Relaxed structures from a DFT study of H at the coincidence interface of Rh(111) with Ta-terminated WC-type TaN(0001)

They can include metastable forms and reference structures, such as a clean host or a free molecule. Learned potentials proposed many of the starting structures, and made any amorphous part.

A periodic cell (HN39Rh96Ta52), relaxed in r2SCAN with the first 42 atoms held:
188
Lattice="10.7495 0 0 -5.3747 9.3093 0 -5.3747 3.1031 24.1894" pbc="T T T"
Rh 2.995 0.157 0.047
Rh 0.379 0.377 0.047
Rh -3.879 7.311 0.047
N 0.799 2.875 20.367
N 3.673 3.554 20.371
N -4.192 4.278 20.402
N -1.276 5.026 20.371
N 1.623 5.718 20.35
N -6.252 6.426 20.367
N -3.349 7.147 20.393
N -0.427 7.853 20.367
N 2.473 8.575 20.371
N -5.403 9.31 20.393
N -2.502 10.007 20.393
N 0.404 10.711 20.402
N -7.465 11.475 20.402
Ta 0.372 4.586 21.834
Ta 3.23 5.201 21.834
Ta 1.268 7.368 21.834
Ta -3.751 8.821 21.839
Ta 5.277 3.033 21.867
Ta -2.529 3.896 21.867
Ta -4.65 5.93 21.858
Ta -1.665 6.715 21.858
Ta -6.618 8.068 21.858
Ta -0.798 9.489 21.858
Ta -8.628 10.225 21.867
Ta -5.806 11.045 21.858
Ta -2.97 11.681 21.858
Rh 0.361 3.271 24.041
Rh 3.103 3.512 24.026
Rh -1.027 5.54 24.026
Rh 1.623 5.718 23.971
Rh -6.376 5.848 24.041
Rh 0.135 8.035 24.041
Rh -7.955 8.103 24.026
Rh -5.049 8.054 24.039
Rh -2.438 8.081 24.039
Rh -3.767 10.329 24.039
Rh -3.614 5.725 24.094
Rh -6.501 10.251 24.094
Rh -1.139 10.488 24.094
Rh 5.684 1.816 2.131
Rh 8.349 1.876 2.131
Rh 4.306 4.123 2.13
Rh -1.098 4.194 2.132
Rh 1.636 4.165 2.119
Rh 6.965 4.154 2.131
Rh 0.274 6.485 2.119
Rh 2.964 6.505 2.12
Rh 1.666 8.838 2.131
Rh 3.003 1.796 2.169
Rh 0.289 1.896 2.176
Rh -2.462 6.486 2.169
Rh 5.602 6.473 2.177
Rh -3.75 8.822 2.244
Rh -1.018 8.786 2.177
Rh 4.332 8.874 2.169
Rh -1.058 1.081 4.344
Rh 4.321 1.05 4.343
Rh 7.011 1.057 4.32
Rh -2.407 3.407 4.321
Rh 0.285 3.416 4.333
Rh 2.958 3.393 4.335
Rh 5.642 3.383 4.321
Rh -3.769 5.716 4.344
Rh -1.057 5.726 4.336
Rh 1.623 5.718 4.321
Rh 4.287 5.71 4.333
Rh 0.299 8.03 4.333
Rh 2.97 8.038 4.335
Rh 1.626 1.076 4.374
Rh -5.107 8.043 4.374
Rh -2.399 8.038 4.374
Rh -1.068 2.613 6.509
Rh 1.604 2.631 6.542
Rh 4.291 2.631 6.506
Rh 6.997 2.616 6.48
Rh 0.287 4.949 6.547
Rh 2.956 4.947 6.547
Rh 5.657 4.942 6.509
Rh -2.386 4.953 6.505
Rh 4.304 7.247 6.541
Rh -3.743 7.267 6.536
Rh -1.043 7.279 6.541
Rh 1.623 7.261 6.547
Rh -5.105 9.59 6.536
Rh -2.411 9.609 6.536
Rh 0.278 9.602 6.509
Rh 2.962 9.573 6.505
Rh 8.326 1.784 8.648
Rh 5.612 1.881 8.648
Rh 7.052 4.183 8.649
Rh 0.252 1.798 8.73
Rh 2.93 1.859 8.715
Rh -1.033 4.142 8.701
Rh 4.315 4.209 8.702
Rh -2.375 6.517 8.714
Rh 5.702 6.494 8.73
Rh -3.754 8.822 8.716
Rh 1.582 8.807 8.702
Rh 4.311 8.782 8.714
Rh -1.09 8.866 8.731
Rh 1.626 4.164 8.767
Rh 0.272 6.493 8.767
Rh 2.966 6.503 8.767
Rh -2.365 3.297 10.796
Rh 5.715 3.478 10.797
Rh 1.518 10.385 10.796
Rh 0.351 3.31 11.028
Rh 3.068 3.522 11.048
Rh -1.002 5.566 11.049
Rh -3.614 5.685 10.965
Rh 4.344 5.823 11.027
Rh -5.063 8.024 11.005
Rh 0.171 8.026 11.028
Rh -2.407 8.087 11.004
Rh 2.802 8.07 11.049
Rh -6.539 10.273 10.966
Rh -3.788 10.355 11.006
Rh -1.102 10.511 10.967
Rh 1.623 5.719 11.118
H 6.999 2.615 12.73
Ta -0.441 1.725 13.207
Ta 2.387 2.362 13.209
Ta 5.218 3.056 13.203
Ta -2.479 3.938 13.202
Ta 0.378 4.585 13.247
Ta 3.229 5.205 13.246
Ta -4.635 5.926 13.207
Ta -1.666 6.736 13.209
Ta 1.265 7.364 13.247
Ta -6.6 8.057 13.209
Ta -3.752 8.822 13.203
Ta -0.805 9.503 13.208
Ta 2.131 10.161 13.202
N -2.079 2.154 14.669
N 0.798 2.872 14.703
N 3.671 3.555 14.697
N -4.187 4.293 14.669
N -1.273 5.027 14.697
N 1.624 5.718 14.73
N 4.502 6.426 14.703
N -3.347 7.15 14.667
N -0.428 7.856 14.703
N 2.473 8.572 14.697
N -5.401 9.307 14.667
N -2.506 10.007 14.667
N 0.388 10.707 14.669
Ta 2.45 2.37 16.097
Ta 5.345 3.084 16.09
Ta -2.518 3.813 16.09
Ta 0.38 4.528 16.11
Ta 3.276 5.237 16.11
Ta -4.585 5.954 16.094
Ta -1.689 6.677 16.097
Ta 1.214 7.39 16.11
Ta -6.64 8.108 16.097
Ta -3.751 8.821 16.087
Ta -0.852 9.533 16.094
Ta 2.044 10.258 16.09
Ta -5.817 10.976 16.094
N 0.796 2.853 17.534
N 3.694 3.558 17.534
N -4.17 4.281 17.532
N -1.283 5.005 17.534
N 1.623 5.718 17.537
N -6.23 6.434 17.534
N -3.344 7.15 17.532
N -0.444 7.868 17.534
N 2.459 8.592 17.534
N -5.402 9.304 17.532
N -2.508 10.01 17.532
N 0.39 10.729 17.532
N -7.474 11.454 17.532
Ta 5.343 3.083 18.977
Ta -2.519 3.814 18.977
Ta 0.378 4.529 18.965
Ta 3.276 5.235 18.965
Ta -4.587 5.953 18.973
Ta -1.691 6.674 18.971
Ta 1.216 7.391 18.965
Ta -6.641 8.11 18.971
Ta -3.751 8.821 18.972
Ta -0.85 9.532 18.973
Ta -8.704 10.257 18.977
Ta -5.818 10.979 18.973
Ta -2.923 11.679 18.971

A periodic cell (HN39Rh96Ta52), relaxed in r2SCAN with the first 42 atoms held:
188
Lattice="10.7495 0 0 -5.3747 9.3093 0 -5.3747 3.1031 24.1894" pbc="T T T"
Rh 2.995 0.157 0.047
Rh 0.379 0.377 0.047
Rh -3.879 7.311 0.047
N 0.799 2.875 20.367
N 3.673 3.554 20.371
N -4.192 4.278 20.402
N -1.276 5.026 20.371
N 1.623 5.718 20.35
N -6.252 6.426 20.367
N -3.349 7.147 20.393
N -0.427 7.853 20.367
N 2.473 8.575 20.371
N -5.403 9.31 20.393
N -2.502 10.007 20.393
N 0.404 10.711 20.402
N -7.465 11.475 20.402
Ta 0.372 4.586 21.834
Ta 3.23 5.201 21.834
Ta 1.268 7.368 21.834
Ta -3.751 8.821 21.839
Ta 5.277 3.033 21.867
Ta -2.529 3.896 21.867
Ta -4.65 5.93 21.858
Ta -1.665 6.715 21.858
Ta -6.618 8.068 21.858
Ta -0.798 9.489 21.858
Ta -8.628 10.225 21.867
Ta -5.806 11.045 21.858
Ta -2.97 11.681 21.858
Rh 0.361 3.271 24.041
Rh 3.103 3.512 24.026
Rh -1.027 5.54 24.026
Rh 1.623 5.718 23.971
Rh -6.376 5.848 24.041
Rh 0.135 8.035 24.041
Rh -7.955 8.103 24.026
Rh -5.049 8.054 24.039
Rh -2.438 8.081 24.039
Rh -3.767 10.329 24.039
Rh -3.614 5.725 24.094
Rh -6.501 10.251 24.094
Rh -1.139 10.488 24.094
Rh 5.689 1.825 2.132
Rh 8.354 1.885 2.131
Rh 4.311 4.13 2.132
Rh -1.094 4.201 2.132
Rh 1.64 4.172 2.12
Rh 6.969 4.162 2.132
Rh 0.278 6.493 2.121
Rh 2.967 6.512 2.12
Rh 1.67 8.848 2.13
Rh 3.008 1.803 2.168
Rh 0.294 1.903 2.175
Rh -2.459 6.494 2.169
Rh 5.605 6.481 2.176
Rh -3.746 8.829 2.243
Rh -1.014 8.795 2.178
Rh 4.336 8.881 2.167
Rh -1.051 1.093 4.342
Rh 4.328 1.064 4.345
Rh 7.018 1.07 4.321
Rh -2.401 3.419 4.321
Rh 0.293 3.427 4.333
Rh 2.967 3.404 4.336
Rh 5.648 3.396 4.324
Rh -3.763 5.728 4.344
Rh -1.051 5.738 4.336
Rh 1.632 5.731 4.321
Rh 4.295 5.722 4.334
Rh 0.306 8.044 4.335
Rh 2.977 8.051 4.332
Rh 1.633 1.087 4.374
Rh -5.1 8.054 4.373
Rh -2.392 8.051 4.374
Rh -1.056 2.628 6.506
Rh 1.616 2.646 6.541
Rh 4.301 2.649 6.514
Rh 7.006 2.632 6.481
Rh -2.375 4.967 6.505
Rh 0.301 4.968 6.541
Rh 2.968 4.964 6.55
Rh 5.666 4.959 6.514
Rh -3.734 7.284 6.535
Rh -1.033 7.297 6.539
Rh 1.633 7.28 6.547
Rh 4.312 7.264 6.538
Rh -5.096 9.605 6.534
Rh -2.402 9.626 6.537
Rh 0.287 9.621 6.513
Rh 2.968 9.592 6.507
Rh -3.687 4.205 8.65
Rh 0.262 1.812 8.73
Rh 8.337 1.811 8.652
Rh 2.943 1.876 8.716
Rh 5.627 1.906 8.661
Rh -1.021 4.166 8.69
Rh 4.336 4.226 8.718
Rh -5.036 6.516 8.734
Rh -2.363 6.538 8.708
Rh -3.741 8.838 8.716
Rh 1.592 8.839 8.712
Rh 4.32 8.804 8.713
Rh -1.079 8.888 8.729
Rh 1.644 4.188 8.76
Rh 0.286 6.517 8.765
Rh 2.978 6.524 8.762
Rh -2.353 3.326 10.788
Rh 5.752 3.517 10.843
Rh 1.532 10.428 10.822
Rh 0.402 3.332 10.967
Rh 3.09 3.542 11.05
Rh -0.978 5.607 11.012
Rh -3.594 5.718 10.96
Rh 4.349 5.851 11.025
Rh -5.049 8.043 11.011
Rh -2.386 8.11 11.01
Rh 0.195 8.059 11.016
Rh 2.819 8.09 11.03
Rh -6.523 10.295 10.961
Rh -3.77 10.368 11.009
Rh -1.087 10.534 10.969
Rh 1.643 5.739 11.125
H -0.886 3.372 12.588
Ta 2.394 2.364 13.208
Ta 5.261 3.022 13.201
Ta -2.615 3.889 13.202
Ta 0.394 4.615 13.248
Ta 3.241 5.196 13.248
Ta -4.656 5.934 13.202
Ta -1.676 6.703 13.203
Ta 1.27 7.38 13.242
Ta 4.131 8.056 13.209
Ta -3.742 8.806 13.206
Ta -0.812 9.487 13.203
Ta 2.114 10.22 13.2
Ta -5.795 10.962 13.233
N -2.098 2.148 14.67
N 0.797 2.867 14.699
N 3.669 3.549 14.702
N -4.206 4.277 14.671
N -1.288 5.019 14.689
N 1.62 5.715 14.718
N 4.495 6.423 14.708
N -3.354 7.142 14.667
N -0.433 7.848 14.696
N 2.469 8.571 14.7
N -5.404 9.304 14.668
N -2.508 10.001 14.666
N 0.391 10.703 14.668
Ta 2.448 2.366 16.096
Ta 5.337 3.078 16.093
Ta -2.524 3.808 16.09
Ta 0.373 4.524 16.106
Ta 3.272 5.231 16.109
Ta -4.592 5.95 16.095
Ta -1.694 6.668 16.093
Ta 1.211 7.387 16.107
Ta -6.646 8.104 16.099
Ta -3.753 8.816 16.088
Ta -0.855 9.526 16.092
Ta 2.039 10.252 16.091
Ta -5.822 10.974 16.1
N 0.793 2.851 17.533
N 3.69 3.555 17.535
N -4.174 4.279 17.534
N -1.286 5 17.531
N 1.619 5.715 17.535
N -6.234 6.432 17.535
N -3.346 7.146 17.531
N -0.448 7.863 17.532
N 2.455 8.588 17.534
N -5.404 9.301 17.533
N -2.51 10.006 17.531
N 0.386 10.724 17.534
N -7.476 11.452 17.533
Ta 5.342 3.081 18.978
Ta -2.521 3.812 18.977
Ta 0.377 4.528 18.964
Ta 3.273 5.233 18.965
Ta -4.588 5.952 18.973
Ta -1.692 6.672 18.97
Ta 1.214 7.389 18.964
Ta -6.643 8.108 18.972
Ta -3.753 8.819 18.972
Ta -0.852 9.53 18.973
Ta -8.706 10.256 18.978
Ta -5.819 10.977 18.974
Ta -2.924 11.678 18.971

A periodic cell (HN39Rh96Ta52), relaxed in r2SCAN with the first 42 atoms held:
188
Lattice="10.7495 0 0 -5.3747 9.3093 0 -5.3747 3.1031 24.1894" pbc="T T T"
Rh 2.995 0.157 0.047
Rh 0.379 0.377 0.047
Rh -3.879 7.311 0.047
N 0.799 2.875 20.367
N 3.673 3.554 20.371
N -4.192 4.278 20.402
N -1.276 5.026 20.371
N 1.623 5.718 20.35
N -6.252 6.426 20.367
N -3.349 7.147 20.393
N -0.427 7.853 20.367
N 2.473 8.575 20.371
N -5.403 9.31 20.393
N -2.502 10.007 20.393
N 0.404 10.711 20.402
N -7.465 11.475 20.402
Ta 0.372 4.586 21.834
Ta 3.23 5.201 21.834
Ta 1.268 7.368 21.834
Ta -3.751 8.821 21.839
Ta 5.277 3.033 21.867
Ta -2.529 3.896 21.867
Ta -4.65 5.93 21.858
Ta -1.665 6.715 21.858
Ta -6.618 8.068 21.858
Ta -0.798 9.489 21.858
Ta -8.628 10.225 21.867
Ta -5.806 11.045 21.858
Ta -2.97 11.681 21.858
Rh 0.361 3.271 24.041
Rh 3.103 3.512 24.026
Rh -1.027 5.54 24.026
Rh 1.623 5.718 23.971
Rh -6.376 5.848 24.041
Rh 0.135 8.035 24.041
Rh -7.955 8.103 24.026
Rh -5.049 8.054 24.039
Rh -2.438 8.081 24.039
Rh -3.767 10.329 24.039
Rh -3.614 5.725 24.094
Rh -6.501 10.251 24.094
Rh -1.139 10.488 24.094
Rh 5.685 1.817 2.13
Rh 8.35 1.877 2.13
Rh 4.308 4.123 2.13
Rh -1.098 4.194 2.131
Rh 1.636 4.166 2.119
Rh 6.965 4.154 2.129
Rh 0.274 6.486 2.119
Rh 2.965 6.505 2.12
Rh 1.666 8.839 2.13
Rh 3.004 1.797 2.167
Rh 0.289 1.897 2.175
Rh -2.462 6.486 2.167
Rh 5.602 6.474 2.174
Rh -3.75 8.822 2.242
Rh -1.017 8.786 2.176
Rh 4.333 8.875 2.167
Rh -1.058 1.081 4.342
Rh 4.324 1.051 4.341
Rh 7.013 1.058 4.32
Rh -2.408 3.407 4.32
Rh 0.284 3.417 4.331
Rh 2.962 3.393 4.332
Rh 5.644 3.384 4.319
Rh -3.767 5.717 4.342
Rh -1.058 5.727 4.333
Rh 1.625 5.72 4.318
Rh 4.289 5.711 4.332
Rh 0.3 8.032 4.333
Rh 2.971 8.04 4.334
Rh 1.626 1.075 4.37
Rh -5.107 8.042 4.371
Rh -2.398 8.038 4.37
Rh -1.067 2.615 6.508
Rh 1.606 2.632 6.524
Rh 4.296 2.635 6.505
Rh 6.999 2.617 6.48
Rh 2.961 4.949 6.543
Rh 5.661 4.945 6.507
Rh -2.386 4.953 6.505
Rh 0.285 4.951 6.539
Rh 4.306 7.249 6.538
Rh -3.741 7.267 6.532
Rh -1.042 7.28 6.537
Rh 1.624 7.263 6.545
Rh -5.102 9.589 6.532
Rh -2.411 9.607 6.53
Rh 0.279 9.603 6.51
Rh 2.962 9.575 6.507
Rh 0.231 1.786 8.719
Rh 2.957 1.847 8.697
Rh 8.325 1.788 8.654
Rh 5.62 1.884 8.654
Rh -1.052 4.149 8.7
Rh -3.698 4.183 8.655
Rh 1.628 4.207 8.741
Rh 4.335 4.215 8.707
Rh -5.043 6.495 8.731
Rh -2.373 6.519 8.712
Rh -3.752 8.813 8.716
Rh 1.585 8.816 8.707
Rh 4.314 8.782 8.712
Rh -1.089 8.867 8.731
Rh 0.272 6.5 8.765
Rh 2.971 6.509 8.765
H 1.643 2.685 9.781
Rh -2.363 3.283 10.818
Rh 5.733 3.484 10.822
Rh 1.513 10.393 10.82
Rh 0.329 3.305 11.047
Rh -0.994 5.571 11.034
Rh -3.605 5.689 10.966
Rh 4.346 5.827 11.025
Rh -5.057 8.018 11.013
Rh 0.175 8.026 11.023
Rh -2.402 8.087 11.014
Rh 2.807 8.062 11.031
Rh -6.544 10.258 10.972
Rh -3.788 10.332 11.04
Rh -1.097 10.507 10.969
Rh 3.088 3.53 11.069
Rh 1.625 5.728 11.127
Ta -0.438 1.729 13.211
Ta 2.404 2.366 13.221
Ta 5.277 3.035 13.199
Ta -2.531 3.89 13.196
Ta -4.644 5.927 13.206
Ta -1.671 6.713 13.209
Ta 1.269 7.376 13.247
Ta 4.132 8.069 13.209
Ta -3.757 8.816 13.214
Ta -0.806 9.494 13.207
Ta 2.114 10.23 13.198
Ta 0.37 4.59 13.252
Ta 3.233 5.199 13.25
N -2.089 2.162 14.668
N 0.799 2.873 14.704
N 3.674 3.553 14.701
N -4.192 4.281 14.667
N -1.277 5.024 14.699
N 1.624 5.72 14.726
N 4.499 6.428 14.702
N -3.349 7.145 14.669
N -0.43 7.854 14.701
N 2.471 8.578 14.699
N -5.402 9.308 14.67
N -2.506 10.005 14.671
N 0.397 10.71 14.668
Ta 2.451 2.37 16.1
Ta 5.343 3.083 16.091
Ta -2.519 3.813 16.09
Ta 0.378 4.529 16.11
Ta 3.276 5.236 16.11
Ta -4.587 5.953 16.094
Ta -1.691 6.673 16.097
Ta 1.214 7.391 16.109
Ta -6.642 8.11 16.097
Ta -3.752 8.82 16.09
Ta -0.851 9.531 16.095
Ta 2.044 10.258 16.091
Ta -5.818 10.978 16.095
N 0.796 2.853 17.536
N 3.694 3.558 17.536
N -4.171 4.282 17.534
N -1.283 5.005 17.535
N 1.623 5.719 17.538
N -6.231 6.435 17.535
N -3.345 7.149 17.532
N -0.445 7.867 17.535
N 2.458 8.592 17.535
N -5.403 9.304 17.533
N -2.508 10.009 17.533
N 0.389 10.727 17.534
N -7.473 11.454 17.534
Ta 5.343 3.083 18.978
Ta -2.519 3.814 18.978
Ta 0.378 4.529 18.965
Ta 3.275 5.235 18.965
Ta -4.587 5.953 18.973
Ta -1.691 6.674 18.971
Ta 1.215 7.391 18.965
Ta -6.642 8.11 18.971
Ta -3.752 8.821 18.972
Ta -0.85 9.531 18.973
Ta -8.705 10.258 18.978
Ta -5.818 10.979 18.973
Ta -2.923 11.679 18.972

A periodic cell (HN39Rh96Ta52), relaxed in r2SCAN with the first 42 atoms held:
188
Lattice="10.7495 0 0 -5.3747 9.3093 0 -5.3747 3.1031 24.1894" pbc="T T T"
Rh 2.995 0.157 0.047
Rh 0.379 0.377 0.047
Rh -3.879 7.311 0.047
N 0.799 2.875 20.367
N 3.673 3.554 20.371
N -4.192 4.278 20.402
N -1.276 5.026 20.371
N 1.623 5.718 20.35
N -6.252 6.426 20.367
N -3.349 7.147 20.393
N -0.427 7.853 20.367
N 2.473 8.575 20.371
N -5.403 9.31 20.393
N -2.502 10.007 20.393
N 0.404 10.711 20.402
N -7.465 11.475 20.402
Ta 0.372 4.586 21.834
Ta 3.23 5.201 21.834
Ta 1.268 7.368 21.834
Ta -3.751 8.821 21.839
Ta 5.277 3.033 21.867
Ta -2.529 3.896 21.867
Ta -4.65 5.93 21.858
Ta -1.665 6.715 21.858
Ta -6.618 8.068 21.858
Ta -0.798 9.489 21.858
Ta -8.628 10.225 21.867
Ta -5.806 11.045 21.858
Ta -2.97 11.681 21.858
Rh 0.361 3.271 24.041
Rh 3.103 3.512 24.026
Rh -1.027 5.54 24.026
Rh 1.623 5.718 23.971
Rh -6.376 5.848 24.041
Rh 0.135 8.035 24.041
Rh -7.955 8.103 24.026
Rh -5.049 8.054 24.039
Rh -2.438 8.081 24.039
Rh -3.767 10.329 24.039
Rh -3.614 5.725 24.094
Rh -6.501 10.251 24.094
Rh -1.139 10.488 24.094
Rh 5.683 1.817 2.13
Rh 8.348 1.878 2.13
Rh 4.306 4.123 2.13
Rh -1.1 4.194 2.131
Rh 1.635 4.166 2.12
Rh 6.964 4.155 2.13
Rh 0.273 6.486 2.119
Rh 2.963 6.506 2.12
Rh 1.665 8.84 2.13
Rh 3.003 1.797 2.166
Rh 0.288 1.897 2.173
Rh -2.464 6.487 2.167
Rh 5.6 6.474 2.175
Rh -3.752 8.823 2.241
Rh -1.019 8.787 2.176
Rh 4.331 8.876 2.167
Rh -1.06 1.083 4.342
Rh 4.319 1.053 4.34
Rh 7.01 1.06 4.319
Rh -2.41 3.409 4.321
Rh 0.282 3.416 4.332
Rh 2.958 3.393 4.333
Rh 5.641 3.385 4.321
Rh -3.771 5.717 4.342
Rh -1.062 5.726 4.332
Rh 1.622 5.719 4.317
Rh 4.287 5.711 4.332
Rh 0.295 8.033 4.331
Rh 2.97 8.042 4.332
Rh 1.624 1.077 4.371
Rh -5.107 8.044 4.37
Rh -2.403 8.04 4.37
Rh -1.07 2.614 6.507
Rh 1.603 2.631 6.536
Rh 4.29 2.633 6.506
Rh 6.994 2.618 6.481
Rh 0.285 4.947 6.541
Rh 2.954 4.949 6.543
Rh 5.655 4.945 6.509
Rh -2.389 4.952 6.507
Rh -3.746 7.269 6.533
Rh -1.048 7.283 6.534
Rh 1.62 7.264 6.529
Rh 4.303 7.253 6.533
Rh -5.106 9.593 6.531
Rh -2.415 9.611 6.533
Rh 0.272 9.604 6.506
Rh 2.96 9.577 6.506
Rh 0.25 1.8 8.729
Rh 8.323 1.791 8.654
Rh 2.926 1.861 8.711
Rh 5.609 1.882 8.655
Rh -1.044 4.135 8.707
Rh 4.318 4.204 8.707
Rh 7.045 4.183 8.652
Rh -2.385 6.52 8.71
Rh 0.236 6.476 8.743
Rh 2.993 6.489 8.748
Rh 5.7 6.498 8.732
Rh -3.757 8.825 8.718
Rh 1.58 8.849 8.697
Rh 4.32 8.793 8.708
Rh -1.105 8.874 8.731
Rh 1.622 4.15 8.758
H 1.579 7.215 9.735
Rh -2.374 3.29 10.816
Rh 5.721 3.489 10.82
Rh 1.5 10.412 10.829
Rh 0.346 3.315 11.022
Rh 3.058 3.521 11.028
Rh -1.012 5.563 11.04
Rh -3.614 5.693 10.963
Rh 4.348 5.818 11.031
Rh -5.075 8.029 11.013
Rh -2.421 8.092 11.007
Rh -6.54 10.279 10.962
Rh -3.797 10.359 11.016
Rh -1.115 10.511 10.965
Rh 1.622 5.708 11.144
Rh 0.142 8.028 11.063
Rh 2.809 8.094 11.074
Ta -0.431 1.729 13.206
Ta 2.412 2.369 13.208
Ta 5.29 3.031 13.197
Ta -2.525 3.892 13.196
Ta 0.368 4.584 13.25
Ta 3.237 5.195 13.249
Ta -4.637 5.927 13.208
Ta -1.663 6.719 13.21
Ta -6.603 8.065 13.223
Ta -3.747 8.819 13.207
Ta -0.798 9.498 13.211
Ta 2.126 10.221 13.2
Ta 1.275 7.373 13.258
N -2.083 2.16 14.667
N 0.803 2.872 14.7
N 3.68 3.551 14.699
N -4.186 4.281 14.667
N -1.274 5.024 14.699
N 1.627 5.717 14.726
N 4.504 6.424 14.705
N -3.344 7.147 14.668
N -0.424 7.854 14.704
N 2.478 8.575 14.704
N -5.396 9.308 14.671
N -2.5 10.006 14.668
N 0.405 10.709 14.669
Ta 2.456 2.37 16.096
Ta 5.347 3.082 16.091
Ta -2.515 3.812 16.09
Ta 0.382 4.528 16.11
Ta 3.279 5.234 16.11
Ta -4.583 5.952 16.095
Ta -1.687 6.674 16.097
Ta 1.218 7.39 16.113
Ta -6.638 8.108 16.101
Ta -3.748 8.821 16.089
Ta -0.847 9.531 16.095
Ta 2.048 10.257 16.092
Ta -5.814 10.977 16.094
N 0.799 2.852 17.535
N 3.696 3.557 17.535
N -4.168 4.281 17.534
N -1.281 5.004 17.535
N 1.625 5.717 17.538
N -6.228 6.434 17.536
N -3.342 7.149 17.532
N -0.443 7.866 17.536
N 2.461 8.591 17.537
N -5.399 9.304 17.533
N -2.505 10.009 17.532
N 0.392 10.727 17.535
N -7.47 11.454 17.534
Ta 5.345 3.083 18.978
Ta -2.518 3.813 18.978
Ta 0.38 4.528 18.965
Ta 3.277 5.234 18.965
Ta -4.586 5.953 18.973
Ta -1.69 6.674 18.971
Ta 1.217 7.39 18.966
Ta -6.64 8.11 18.972
Ta -3.75 8.821 18.972
Ta -0.849 9.531 18.973
Ta -8.703 10.258 18.978
Ta -5.816 10.978 18.973
Ta -2.921 11.679 18.971
